Relaxed structures from a DFT study of these cases:
- bis(cyclopentadienyl)dihydridomolybdenum adsorbed on a full inhibitor layer of acetylacetone (enol) (bound by Hacac + OH* → C5H7O2* + H2O; 3.6 per nm²) on amorphous Al2O3 with 7.2 OH per nm²
- the reaction O-H* + MoCp2H2 → O-MoH2(C5H5)* + CpH (MoCp2H2 = bis(cyclopentadienyl)dihydridomolybdenum) at a full inhibitor layer of acetylacetone (enol) (bound by Hacac + OH* → C5H7O2* + H2O; 3.6 per nm²) on amorphous Al2O3 with 7.2 OH per nm²
- the reaction [C5H7O2]* + MoCp2H2 → H* + [C5H7O2]MoH(C5H5)2 (MoCp2H2 = bis(cyclopentadienyl)dihydridomolybdenum) at a full inhibitor layer of acetylacetone (enol) (bound by Hacac + OH* → C5H7O2* + H2O; 3.6 per nm²) on amorphous Al2O3 with 7.2 OH per nm²
- bis(cyclopentadienyl)dihydridomolybdenum adsorbed on a full inhibitor layer of acetylacetone (enol) (bound by Hacac + OH* → C5H7O2* + H2O; 3.6 per nm²), less one molecule per cell, on amorphous Al2O3 with 7.2 OH per nm²
- the reaction O-H* + MoCp2H2 → O-MoH2(C5H5)* + CpH (MoCp2H2 = bis(cyclopentadienyl)dihydridomolybdenum) at a full inhibitor layer of acetylacetone (enol) (bound by Hacac + OH* → C5H7O2* + H2O; 3.6 per nm²), less one molecule per cell, on amorphous Al2O3 with 7.2 OH per nm²

They can include metastable forms and reference structures, such as a clean host or a free molecule. Learned potentials proposed many of the starting structures, and made any amorphous part.

A slab (Al36C30H50MoO65), relaxed in r2SCAN+rVV10 with the first 52 atoms held:
182
Lattice="10.3634 0 0 -0.0736 10.699 0 0 0 32.5" pbc="T T F"
H 0.559 4.656 6
H 9.607 0.713 6.199
H 5.632 10.403 6.731
O 0.467 5.129 6.829
O 9.748 10.666 6.761
H 9.216 6.821 7.071
O 5.081 10.394 7.52
H 5.85 3.325 7.611
H 1.074 0.032 7.696
O 8.667 6.339 7.703
O 9.895 2.857 7.856
O 7.309 9.059 7.923
O 7.394 1.112 8.008
O 5.21 2.731 8.013
O 2.407 3.369 8.13
Al 9.449 4.684 8.081
Al 1.776 5.05 8.104
O 2.843 6.349 8.106
Al 8.641 10.293 8.097
O 1.708 0.529 8.281
Al 1.059 2.227 8.485
Al 5.694 1.061 8.626
O 7.882 4.029 8.639
O 9.609 8.793 8.656
Al 8.473 2.212 8.85
Al 5.698 9.097 8.78
Al 8.071 7.672 8.858
O 3.776 9.044 9.201
Al 3.864 3.176 9.336
O 0.419 4.942 9.326
O 9.387 0.712 9.424
Al 3.141 7.388 9.432
O 4.031 1.361 9.509
O 6.329 7.542 9.528
Al 2.936 10.63 9.5
O 5.972 10.427 9.972
Al 6.879 4.149 10.114
O 0.801 2.328 10.245
O 5.134 4.168 10.174
Al 10.305 8.272 10.16
O 1.593 7.613 10.329
O 9.011 7.104 10.36
O 7.605 2.534 10.503
O 2.728 4.054 10.619
Al 0.226 0.58 10.739
O 4.096 6.629 10.674
Al 0.954 4.024 10.781
O 1.936 10.629 10.955
O 7.274 5.504 11.122
Al 5.875 6.843 11.183
O 9.971 9.604 11.252
Al 4.009 4.947 11.604
Al 8.881 5.947 11.721
Al 5.907 10.124 11.65
O 10.026 4.575 11.92
Al 8.034 1.828 12.087
Al 2.004 7.267 12.06
O 9.725 1.274 12.225
O 6.416 8.443 12.202
O 2.477 5.644 12.532
O 4.406 10.487 12.536
O 6.874 0.596 12.577
O 5.234 5.971 12.606
O 0.28 7.417 12.628
O 4.557 3.528 12.728
Al 2.551 10.408 12.691
Al 10.097 9.119 12.891
O 2.736 8.547 13.042
O 7.731 3.162 13.191
O 2.355 1.379 13.381
O 8.622 5.934 13.584
O 0.836 10.238 13.584
Al 6.058 3.285 13.747
Al 0.333 1.223 13.766
Al 3.537 2.567 13.819
Al 9.572 4.317 13.793
Al 7.115 8.444 13.884
O 0.377 2.981 14.033
O 8.871 8.545 14.001
Al 5.379 0.193 14.065
Al 2.293 5.316 14.255
Al 5.171 6.095 14.304
Al 10.014 7.002 14.387
O 5.098 1.876 14.484
H 1.211 3.262 14.506
O 0.587 5.5 14.529
O 2.741 3.756 14.798
O 3.517 6.551 14.805
O 6.518 7.107 14.839
O 6.696 9.947 14.756
O 6.038 4.649 14.861
Al 2.914 8.29 14.877
O 3.934 9.9 14.996
O 9.37 1.087 15.069
O 1.047 8.089 15.144
O 8.707 4.15 15.443
Al 7.551 5.572 15.365
H 0.619 8.875 15.53
Al 7.988 10.678 15.774
H 3.976 10.075 15.961
O 9.055 6.686 16.054
O 7.381 1.651 16.155
Al 8.995 2.573 16.169
O 9.456 9.699 16.489
O 0.417 2.594 16.74
O 3.197 8.316 16.707
H 6.674 1.802 16.786
H 0.926 5.488 16.897
H 1.461 0.096 16.954
H 2.831 3.383 16.958
O 6.794 5.676 17.113
H 1.149 7.206 17.062
H 2.972 5.785 17.235
C 9.518 6.46 17.26
O 7.093 10.127 17.41
H 4.679 6.011 17.482
C 0.608 6.362 17.476
C 9.881 10.108 17.636
H 2.859 1.863 17.824
C 3.539 7.772 17.813
H 1.47 9.258 17.777
C 0.981 10.231 17.797
C 0.982 2.871 17.853
C 2.469 2.888 17.863
C 3.694 6.284 17.869
O 3.91 10.682 17.921
O 8.506 2.903 18.006
C 7.334 5.943 18.222
C 8.692 6.243 18.341
H 0.839 6.209 18.526
C 7.643 10.312 18.538
H 1.312 0.042 18.723
C 9.029 10.432 18.684
H 2.86 3.367 18.761
H 3.611 5.913 18.891
C 3.73 8.549 18.947
C 3.762 9.98 18.933
C 0.256 3.112 19.024
C 9.226 3.076 19.041
H 9.147 6.223 19.32
H 5.829 5.042 19.451
C 6.489 5.909 19.458
H 5.857 6.803 19.46
H 9.527 0.012 19.639
H 6.116 0.534 19.568
C 6.753 10.42 19.729
H 0.583 8.506 19.782
H 6.164 9.504 19.818
H 0.789 3.314 19.944
H 3.813 8.052 19.907
H 3.814 1.03 20.194
H 7.436 3.271 20.199
C 3.57 10.656 20.28
C 8.511 3.21 20.356
H 7.104 5.916 20.356
H 2.551 10.466 20.631
H 7.313 10.597 20.645
C 0.307 7.97 20.675
H 8.859 4.091 20.902
H 8.731 2.341 20.983
H 8.53 8.531 20.995
H 4.226 10.23 21.043
H 2.153 6.818 21.144
C 9.392 7.972 21.322
C 1.126 7.044 21.378
H 0.688 0.834 21.452
C 0.512 0.371 22.412
C 0.378 6.493 22.446
C 9.438 7.06 22.428
H 8.599 10.655 22.414
H 2.165 8.816 22.526
Mo 0.502 8.808 22.772
C 9.546 10.609 22.926
H 8.631 6.814 23.1
H 0.743 5.779 23.167
C 1.479 0.166 23.431
H 2.53 0.393 23.35
H 1.119 7.991 24.107
C 9.748 10.115 24.256
C 0.767 10.284 24.552
H 8.994 9.745 24.93
H 1.252 9.999 25.471

A slab (Al36C30H50MoO65), relaxed in r2SCAN+rVV10 with the first 52 atoms held:
182
Lattice="10.3634 0 0 -0.0736 10.699 0 0 0 32.5" pbc="T T F"
H 0.559 4.656 6
H 9.607 0.713 6.199
H 5.632 10.403 6.731
O 0.467 5.129 6.829
O 9.748 10.666 6.761
H 9.216 6.821 7.071
O 5.081 10.394 7.52
H 5.85 3.325 7.611
H 1.074 0.032 7.696
O 8.667 6.339 7.703
O 9.895 2.857 7.856
O 7.309 9.059 7.923
O 7.394 1.112 8.008
O 5.21 2.731 8.013
O 2.407 3.369 8.13
Al 9.449 4.684 8.081
Al 1.776 5.05 8.104
O 2.843 6.349 8.106
Al 8.641 10.293 8.097
O 1.708 0.529 8.281
Al 1.059 2.227 8.485
Al 5.694 1.061 8.626
O 7.882 4.029 8.639
O 9.609 8.793 8.656
Al 8.473 2.212 8.85
Al 5.698 9.097 8.78
Al 8.071 7.672 8.858
O 3.776 9.044 9.201
Al 3.864 3.176 9.336
O 0.419 4.942 9.326
O 9.387 0.712 9.424
Al 3.141 7.388 9.432
O 4.031 1.361 9.509
O 6.329 7.542 9.528
Al 2.936 10.63 9.5
O 5.972 10.427 9.972
Al 6.879 4.149 10.114
O 0.801 2.328 10.245
O 5.134 4.168 10.174
Al 10.305 8.272 10.16
O 1.593 7.613 10.329
O 9.011 7.104 10.36
O 7.605 2.534 10.503
O 2.728 4.054 10.619
Al 0.226 0.58 10.739
O 4.096 6.629 10.674
Al 0.954 4.024 10.781
O 1.936 10.629 10.955
O 7.274 5.504 11.122
Al 5.875 6.843 11.183
O 9.971 9.604 11.252
Al 4.009 4.947 11.604
Al 5.908 10.123 11.65
Al 8.881 5.947 11.722
O 10.026 4.576 11.92
Al 8.034 1.827 12.087
Al 2.004 7.266 12.059
O 9.725 1.274 12.224
O 6.416 8.442 12.203
O 2.477 5.644 12.534
O 4.408 10.488 12.533
O 6.876 0.594 12.577
O 5.233 5.972 12.606
O 0.279 7.415 12.628
O 4.557 3.528 12.726
Al 2.553 10.408 12.691
Al 10.098 9.118 12.891
O 2.736 8.547 13.039
O 7.731 3.162 13.19
O 2.355 1.379 13.381
O 8.622 5.932 13.588
O 0.836 10.238 13.583
Al 6.058 3.284 13.745
Al 0.334 1.224 13.764
Al 3.538 2.566 13.818
Al 9.572 4.315 13.794
Al 7.115 8.442 13.885
O 0.381 2.983 14.026
O 8.872 8.541 13.999
Al 5.382 0.192 14.064
Al 2.293 5.317 14.258
Al 5.17 6.094 14.305
Al 10.016 7.001 14.387
O 5.099 1.876 14.481
H 1.212 3.262 14.504
O 0.586 5.499 14.535
O 2.744 3.757 14.797
O 3.517 6.552 14.808
O 6.519 7.105 14.841
O 6.699 9.944 14.757
O 6.037 4.648 14.86
Al 2.915 8.293 14.873
O 3.935 9.901 14.989
O 9.369 1.093 15.067
O 1.049 8.088 15.141
O 8.703 4.146 15.444
Al 7.551 5.569 15.362
H 0.618 8.877 15.518
Al 7.997 10.667 15.776
H 3.973 10.088 15.954
O 9.057 6.684 16.06
O 7.378 1.631 16.165
Al 8.987 2.568 16.17
O 9.486 9.698 16.456
O 0.415 2.619 16.733
O 3.196 8.323 16.702
H 6.677 1.77 16.806
H 1.475 0.134 16.896
H 0.948 5.523 16.916
H 2.823 3.427 16.955
O 6.796 5.662 17.115
H 1.139 7.245 17.076
H 2.98 5.817 17.285
C 9.519 6.464 17.266
O 7.13 10.083 17.415
H 4.687 6.042 17.522
C 0.61 6.393 17.489
C 9.921 10.101 17.603
H 1.531 9.303 17.722
C 1.018 10.263 17.745
O 4.029 0.019 17.825
H 2.869 1.899 17.801
C 0.98 2.883 17.847
C 3.554 7.812 17.817
C 2.467 2.919 17.855
C 3.705 6.326 17.909
O 8.506 2.87 18.009
C 7.341 5.912 18.226
C 8.696 6.225 18.345
H 0.839 6.247 18.542
C 7.697 10.221 18.542
H 1.343 0.081 18.669
C 9.081 10.375 18.673
H 2.853 3.39 18.76
H 3.622 5.977 18.939
C 3.766 8.623 18.924
C 3.822 10.053 18.864
C 9.229 3.018 19.047
C 0.255 3.09 19.027
H 9.153 6.193 19.322
H 5.832 4.989 19.434
C 6.503 5.847 19.466
H 5.883 6.748 19.505
H 9.514 10.616 19.636
H 6.282 0.435 19.733
H 6.165 9.383 19.744
C 6.838 10.243 19.761
H 3.872 8.149 19.894
H 0.841 8.512 19.878
H 0.792 3.262 19.95
H 4.111 1.11 20.093
C 3.745 0.087 20.185
H 7.473 3.353 20.225
C 8.507 3.045 20.364
H 7.125 5.814 20.359
H 2.685 0.119 20.458
H 8.652 8.288 20.68
H 7.434 10.245 20.673
H 8.503 2.027 20.77
C 0.506 8.099 20.816
H 4.18 10.274 21.004
H 9.003 3.691 21.089
C 9.518 8.013 21.259
H 0.568 10.371 21.416
H 2.421 7.513 21.773
C 1.346 7.564 21.821
H 0.109 1.739 22.57
C 9.541 7.408 22.558
H 8.144 0.407 22.729
Mo 0.199 9.39 22.731
C 0.541 7.14 22.912
H 1.862 9.607 22.853
H 8.677 7.17 23.158
C 9.031 0.206 23.307
C 10.25 0.936 23.254
H 0.893 6.667 23.815
C 0.771 0.414 24.226
C 9.103 9.92 24.338
H 1.777 0.755 24.405
H 8.342 9.227 24.657
C 0.05 10.045 24.905
H 0.457 9.475 25.725

A slab (Al36C30H50MoO65), relaxed in r2SCAN+rVV10 with the first 52 atoms held:
182
Lattice="10.3634 0 0 -0.0736 10.699 0 0 0 32.5" pbc="T T F"
H 0.559 4.656 6
H 9.607 0.713 6.199
H 5.632 10.403 6.731
O 0.467 5.129 6.829
O 9.748 10.666 6.761
H 9.216 6.821 7.071
O 5.081 10.394 7.52
H 5.85 3.325 7.611
H 1.074 0.032 7.696
O 8.667 6.339 7.703
O 9.895 2.857 7.856
O 7.309 9.059 7.923
O 7.394 1.112 8.008
O 5.21 2.731 8.013
O 2.407 3.369 8.13
Al 9.449 4.684 8.081
Al 1.776 5.05 8.104
O 2.843 6.349 8.106
Al 8.641 10.293 8.097
O 1.708 0.529 8.281
Al 1.059 2.227 8.485
Al 5.694 1.061 8.626
O 7.882 4.029 8.639
O 9.609 8.793 8.656
Al 8.473 2.212 8.85
Al 5.698 9.097 8.78
Al 8.071 7.672 8.858
O 3.776 9.044 9.201
Al 3.864 3.176 9.336
O 0.419 4.942 9.326
O 9.387 0.712 9.424
Al 3.141 7.388 9.432
O 4.031 1.361 9.509
O 6.329 7.542 9.528
Al 2.936 10.63 9.5
O 5.972 10.427 9.972
Al 6.879 4.149 10.114
O 0.801 2.328 10.245
O 5.134 4.168 10.174
Al 10.305 8.272 10.16
O 1.593 7.613 10.329
O 9.011 7.104 10.36
O 7.605 2.534 10.503
O 2.728 4.054 10.619
Al 0.226 0.58 10.739
O 4.096 6.629 10.674
Al 0.954 4.024 10.781
O 1.936 10.629 10.955
O 7.274 5.504 11.122
Al 5.875 6.843 11.183
O 9.971 9.604 11.252
Al 4.009 4.947 11.604
Al 8.882 5.947 11.723
Al 5.906 10.123 11.65
O 10.027 4.577 11.922
Al 8.033 1.828 12.087
Al 2.002 7.266 12.06
O 9.724 1.274 12.223
O 6.416 8.442 12.202
O 2.475 5.643 12.533
O 4.406 10.486 12.536
O 6.872 0.597 12.576
O 5.234 5.971 12.605
O 0.278 7.415 12.629
O 4.557 3.528 12.726
Al 2.55 10.409 12.69
Al 10.097 9.118 12.892
O 2.734 8.548 13.04
O 7.73 3.162 13.191
O 2.356 1.379 13.38
O 8.622 5.933 13.589
O 0.835 10.239 13.582
Al 6.058 3.284 13.746
Al 0.329 1.223 13.766
Al 3.537 2.567 13.819
Al 9.573 4.318 13.797
Al 7.114 8.443 13.884
O 0.379 2.982 14.032
O 8.871 8.543 14.002
Al 5.382 0.194 14.063
Al 2.291 5.316 14.258
Al 5.171 6.094 14.303
Al 10.013 7.004 14.391
O 5.098 1.876 14.483
H 1.213 3.26 14.506
O 0.587 5.503 14.542
O 2.742 3.756 14.799
O 3.517 6.551 14.801
O 6.518 7.106 14.839
O 6.697 9.947 14.753
O 6.037 4.648 14.859
Al 2.914 8.29 14.873
O 3.937 9.898 14.995
O 9.362 1.088 15.062
O 1.047 8.093 15.142
O 8.706 4.148 15.445
Al 7.55 5.569 15.364
H 0.62 8.881 15.528
Al 7.989 10.671 15.779
H 3.984 10.064 15.961
O 9.047 6.689 16.062
O 7.381 1.64 16.169
Al 8.992 2.568 16.168
O 9.466 9.705 16.485
O 0.42 2.578 16.734
O 3.199 8.313 16.702
H 6.686 1.785 16.814
H 1.494 0.004 16.954
H 2.846 3.356 16.953
H 0.909 5.516 17.023
H 1.119 7.244 17.038
O 6.784 5.669 17.111
H 2.947 5.768 17.182
C 9.493 6.501 17.279
O 7.092 10.094 17.401
H 4.65 5.978 17.464
C 0.581 6.437 17.519
C 9.878 10.101 17.643
H 2.853 1.832 17.814
C 0.988 2.861 17.843
C 3.66 6.254 17.837
C 3.516 7.743 17.801
C 0.977 10.216 17.825
C 2.476 2.861 17.855
H 1.444 9.234 17.904
O 8.514 2.9 18.002
O 3.908 10.648 17.962
C 7.308 5.952 18.223
C 8.657 6.284 18.354
C 7.635 10.256 18.537
H 0.806 6.374 18.581
H 1.291 0.094 18.716
C 9.019 10.403 18.691
H 2.87 3.332 18.756
H 3.554 5.871 18.852
C 0.265 3.12 19.013
C 9.237 3.069 19.035
C 3.696 8.499 18.952
C 3.748 9.929 18.959
H 9.104 6.279 19.337
H 5.795 5.037 19.432
C 6.449 5.908 19.449
H 5.81 6.797 19.448
H 6.14 0.452 19.633
H 6.125 9.405 19.746
C 6.748 10.304 19.734
H 9.43 10.66 19.658
H 0.802 3.323 19.93
H 3.758 7.979 19.901
H 0.685 8.816 20.137
H 7.493 3.48 20.204
H 3.854 0.953 20.259
C 3.558 10.587 20.317
C 8.517 3.144 20.351
H 7.053 5.915 20.356
H 2.516 10.459 20.628
H 7.313 10.385 20.662
H 8.483 2.135 20.776
H 8.53 8.188 20.789
H 9.034 3.791 21.061
C 0.365 8.368 21.064
H 4.182 10.119 21.082
C 9.398 8 21.4
H 1.029 1.306 21.622
C 1.202 7.964 22.152
H 2.273 8.08 22.194
H 8.822 10.146 22.184
C 0.83 0.894 22.599
C 9.408 7.375 22.671
Mo 10.192 9.547 22.954
H 9.161 1.687 23.07
H 2.622 10.465 23.109
H 8.544 7.001 23.195
C 0.384 7.349 23.156
C 1.709 0.09 23.396
C 10.025 1.124 23.381
H 8.94 9.23 24.031
H 0.717 6.903 24.078
C 10.177 0.476 24.63
C 1.001 10.526 24.653
H 9.446 0.459 25.422
H 1.412 9.968 25.478

A slab (Al36C25H44MoO64), relaxed in r2SCAN+rVV10 with the first 52 atoms held:
170
Lattice="10.3634 0 0 -0.0736 10.699 0 0 0 32.5" pbc="T T F"
H 0.559 4.656 6
H 9.607 0.713 6.199
H 5.632 10.403 6.731
O 0.467 5.129 6.829
O 9.748 10.666 6.761
H 9.216 6.821 7.071
O 5.081 10.394 7.52
H 5.85 3.325 7.611
H 1.074 0.032 7.696
O 8.667 6.339 7.703
O 9.895 2.857 7.856
O 7.309 9.059 7.923
O 7.394 1.112 8.008
O 5.21 2.731 8.013
O 2.407 3.369 8.13
Al 9.449 4.684 8.081
Al 1.776 5.05 8.104
O 2.843 6.349 8.106
Al 8.641 10.293 8.097
O 1.708 0.529 8.281
Al 1.059 2.227 8.485
Al 5.694 1.061 8.626
O 7.882 4.029 8.639
O 9.609 8.793 8.656
Al 8.473 2.212 8.85
Al 5.698 9.097 8.78
Al 8.071 7.672 8.858
O 3.776 9.044 9.201
Al 3.864 3.176 9.336
O 0.419 4.942 9.326
O 9.387 0.712 9.424
Al 3.141 7.388 9.432
O 4.031 1.361 9.509
O 6.329 7.542 9.528
Al 2.936 10.63 9.5
O 5.972 10.427 9.972
Al 6.879 4.149 10.114
O 0.801 2.328 10.245
O 5.134 4.168 10.174
Al 10.305 8.272 10.16
O 1.593 7.613 10.329
O 9.011 7.104 10.36
O 7.605 2.534 10.503
O 2.728 4.054 10.619
Al 0.226 0.58 10.739
O 4.096 6.629 10.674
Al 0.954 4.024 10.781
O 1.936 10.629 10.955
O 7.274 5.504 11.122
Al 5.875 6.843 11.183
O 9.971 9.604 11.252
Al 4.009 4.947 11.604
Al 5.9 10.116 11.64
Al 8.884 5.951 11.721
O 10.026 4.575 11.918
Al 8.029 1.829 12.084
Al 2.004 7.263 12.07
O 9.716 1.266 12.226
O 6.428 8.446 12.193
O 4.394 10.483 12.507
O 6.839 0.619 12.56
O 2.496 5.648 12.553
O 5.228 5.986 12.616
O 0.269 7.401 12.617
O 4.555 3.531 12.722
Al 2.548 10.394 12.687
Al 10.099 9.106 12.893
O 2.719 8.538 13.07
O 7.733 3.162 13.188
O 2.353 1.368 13.382
O 8.617 5.924 13.59
O 0.839 10.226 13.576
Al 6.058 3.286 13.741
Al 0.332 1.2 13.763
Al 3.531 2.567 13.807
Al 9.588 4.317 13.781
Al 7.127 8.45 13.876
Al 5.398 0.21 14.015
O 0.364 2.96 14.034
O 8.882 8.53 14.015
Al 2.307 5.318 14.28
Al 5.17 6.111 14.32
Al 10.015 6.994 14.388
O 5.089 1.879 14.473
H 1.207 3.245 14.493
O 0.592 5.49 14.503
O 6.721 9.969 14.701
O 2.733 3.743 14.802
O 6.046 4.654 14.846
O 6.534 7.117 14.835
O 3.518 6.553 14.87
Al 2.892 8.308 14.936
O 4.013 9.879 14.951
O 9.377 1.026 15.078
O 1.001 8.077 15.143
Al 7.568 5.569 15.329
O 8.735 4.144 15.441
H 0.62 8.834 15.611
Al 7.98 0.041 15.804
H 4.162 9.872 15.912
O 7.363 1.75 16.043
Al 9.047 2.549 16.105
O 9.113 6.641 16.076
O 0.501 2.562 16.633
H 6.663 1.946 16.667
O 3.089 8.455 16.753
O 9.205 9.814 16.784
H 1.006 5.169 16.886
H 3.001 2.896 17.003
H 1.292 6.902 16.977
O 6.811 5.691 17.068
H 3.475 7.651 17.107
H 2.759 1.173 17.21
C 9.612 6.233 17.221
O 6.663 10.294 17.237
C 0.716 6.088 17.408
C 2.566 2.149 17.672
C 1.087 2.351 17.738
H 0.947 8.864 17.84
O 8.649 2.646 17.976
C 9.245 9.477 18.024
C 7.406 5.739 18.177
C 8.795 5.897 18.282
C 6.852 9.781 18.379
H 0.938 5.983 18.469
C 0.24 9.218 18.591
H 3.033 2.168 18.656
H 4.855 9.118 18.658
C 8.119 9.405 18.841
C 0.395 2.288 18.958
C 9.373 2.442 19.006
H 0.626 10.177 18.956
H 9.26 5.702 19.235
C 5.638 9.614 19.239
H 6.055 4.621 19.375
C 6.562 5.589 19.401
H 5.777 6.348 19.387
H 0.209 8.533 19.439
H 2.569 7.563 19.513
H 5.248 10.6 19.508
H 2.582 4.849 19.586
H 0.942 2.095 19.871
H 8.23 9.04 19.853
H 5.851 9.051 20.147
H 7.882 1.582 20.24
C 8.639 2.367 20.311
C 3.046 5.507 20.306
H 7.138 5.68 20.322
C 3.029 6.94 20.265
H 8.116 3.31 20.487
H 0.242 4.5 20.511
H 9.72 7.041 20.936
H 9.299 2.164 21.151
C 3.83 5.091 21.43
C 3.81 7.394 21.364
C 0.213 5.021 21.456
H 3.978 8.424 21.629
H 4.07 4.079 21.712
C 10.127 6.366 21.672
C 4.303 6.27 22.069
Mo 1.975 6.19 22.153
C 0.6 4.464 22.719
H 1.899 7.781 22.696
H 0.956 3.462 22.902
H 4.914 6.303 22.956
C 10.238 6.621 23.068
H 9.995 7.549 23.558
C 0.379 5.462 23.703
H 2.63 6.114 23.698
H 0.585 5.364 24.756

A slab (Al36C25H44MoO64), relaxed in r2SCAN+rVV10 with the first 52 atoms held:
170
Lattice="10.3634 0 0 -0.0736 10.699 0 0 0 32.5" pbc="T T F"
H 0.559 4.656 6
H 9.607 0.713 6.199
H 5.632 10.403 6.731
O 0.467 5.129 6.829
O 9.748 10.666 6.761
H 9.216 6.821 7.071
O 5.081 10.394 7.52
H 5.85 3.325 7.611
H 1.074 0.032 7.696
O 8.667 6.339 7.703
O 9.895 2.857 7.856
O 7.309 9.059 7.923
O 7.394 1.112 8.008
O 5.21 2.731 8.013
O 2.407 3.369 8.13
Al 9.449 4.684 8.081
Al 1.776 5.05 8.104
O 2.843 6.349 8.106
Al 8.641 10.293 8.097
O 1.708 0.529 8.281
Al 1.059 2.227 8.485
Al 5.694 1.061 8.626
O 7.882 4.029 8.639
O 9.609 8.793 8.656
Al 8.473 2.212 8.85
Al 5.698 9.097 8.78
Al 8.071 7.672 8.858
O 3.776 9.044 9.201
Al 3.864 3.176 9.336
O 0.419 4.942 9.326
O 9.387 0.712 9.424
Al 3.141 7.388 9.432
O 4.031 1.361 9.509
O 6.329 7.542 9.528
Al 2.936 10.63 9.5
O 5.972 10.427 9.972
Al 6.879 4.149 10.114
O 0.801 2.328 10.245
O 5.134 4.168 10.174
Al 10.305 8.272 10.16
O 1.593 7.613 10.329
O 9.011 7.104 10.36
O 7.605 2.534 10.503
O 2.728 4.054 10.619
Al 0.226 0.58 10.739
O 4.096 6.629 10.674
Al 0.954 4.024 10.781
O 1.936 10.629 10.955
O 7.274 5.504 11.122
Al 5.875 6.843 11.183
O 9.971 9.604 11.252
Al 4.009 4.947 11.604
Al 5.899 10.114 11.64
Al 8.884 5.95 11.721
O 10.026 4.574 11.917
Al 8.026 1.828 12.085
Al 2.003 7.264 12.069
O 9.714 1.266 12.221
O 6.427 8.446 12.195
O 4.392 10.483 12.505
O 6.836 0.619 12.556
O 2.497 5.649 12.553
O 5.23 5.985 12.617
O 0.268 7.402 12.615
O 4.554 3.533 12.726
Al 2.546 10.399 12.687
Al 10.098 9.107 12.893
O 2.716 8.541 13.069
O 7.731 3.16 13.19
O 2.362 1.367 13.386
O 8.618 5.92 13.59
O 0.835 10.23 13.578
Al 6.058 3.294 13.74
Al 0.313 1.198 13.766
Al 3.535 2.566 13.815
Al 9.59 4.315 13.782
Al 7.126 8.455 13.879
Al 5.396 0.212 14.011
O 0.365 2.957 14.029
O 8.881 8.529 14.015
Al 2.309 5.318 14.28
Al 5.176 6.114 14.32
Al 10.015 6.992 14.384
O 5.102 1.883 14.478
H 1.211 3.239 14.485
O 0.594 5.489 14.499
O 6.718 9.978 14.7
O 2.735 3.744 14.807
O 6.538 7.119 14.838
O 6.051 4.657 14.851
O 3.521 6.555 14.868
Al 2.892 8.31 14.932
O 9.33 1.029 15.047
O 4.016 9.877 14.951
O 1.002 8.077 15.139
Al 7.576 5.564 15.337
O 8.745 4.134 15.442
H 0.621 8.835 15.604
Al 7.966 0.041 15.817
H 4.179 9.863 15.909
Al 9.077 2.544 16.122
O 9.111 6.646 16.067
O 7.4 1.736 16.182
O 0.545 2.402 16.576
H 6.728 1.934 16.835
O 3.092 8.449 16.751
O 9.2 9.839 16.799
H 3.101 2.709 16.896
H 0.991 5.206 16.855
H 1.294 6.933 16.997
H 2.747 1.003 17.104
O 6.826 5.699 17.078
H 3.477 7.635 17.085
C 9.612 6.275 17.224
O 6.629 10.219 17.228
C 0.71 6.111 17.407
C 2.631 1.987 17.571
C 1.175 2.302 17.676
H 0.977 9.05 17.829
O 8.769 2.801 17.995
C 9.234 9.488 18.035
C 7.41 5.824 18.189
C 8.794 6.001 18.303
C 6.828 9.72 18.375
H 3.124 1.981 18.544
H 0.919 5.969 18.465
H 4.84 9.019 18.63
C 0.228 9.214 18.604
C 8.105 9.387 18.844
C 0.551 2.468 18.917
C 9.545 2.715 19.004
H 2.636 4.731 19.062
C 5.612 9.513 19.227
H 0.536 10.092 19.182
H 9.268 5.86 19.266
H 5.708 6.419 19.303
H 0.211 8.356 19.279
C 6.546 5.728 19.405
H 2.609 7.407 19.369
H 6.113 4.726 19.464
H 5.205 10.488 19.511
H 1.135 2.416 19.825
C 3.022 5.275 19.909
H 8.219 9.009 19.851
C 2.977 6.687 20.085
H 5.825 8.939 20.127
C 8.892 2.851 20.346
H 8.225 3.714 20.336
H 7.087 5.949 20.325
H 8.272 1.967 20.523
H 0.78 5.054 20.618
C 3.648 4.696 21.037
H 9.622 2.953 21.148
H 3.814 3.641 21.187
C 3.591 6.968 21.349
H 10.085 8.011 21.359
H 9.048 5.562 21.773
Mo 1.733 5.801 21.785
H 3.747 7.95 21.765
C 4.003 5.731 21.945
C 0.047 7.3 22.1
H 1.711 4.182 22.243
C 9.84 6.019 22.343
H 4.528 5.606 22.878
C 1.07 7.494 23.084
H 1.667 8.384 23.201
C 0.131 5.433 23.45
H 10.288 4.456 23.856
C 1.127 6.331 23.919
H 1.768 6.177 24.771
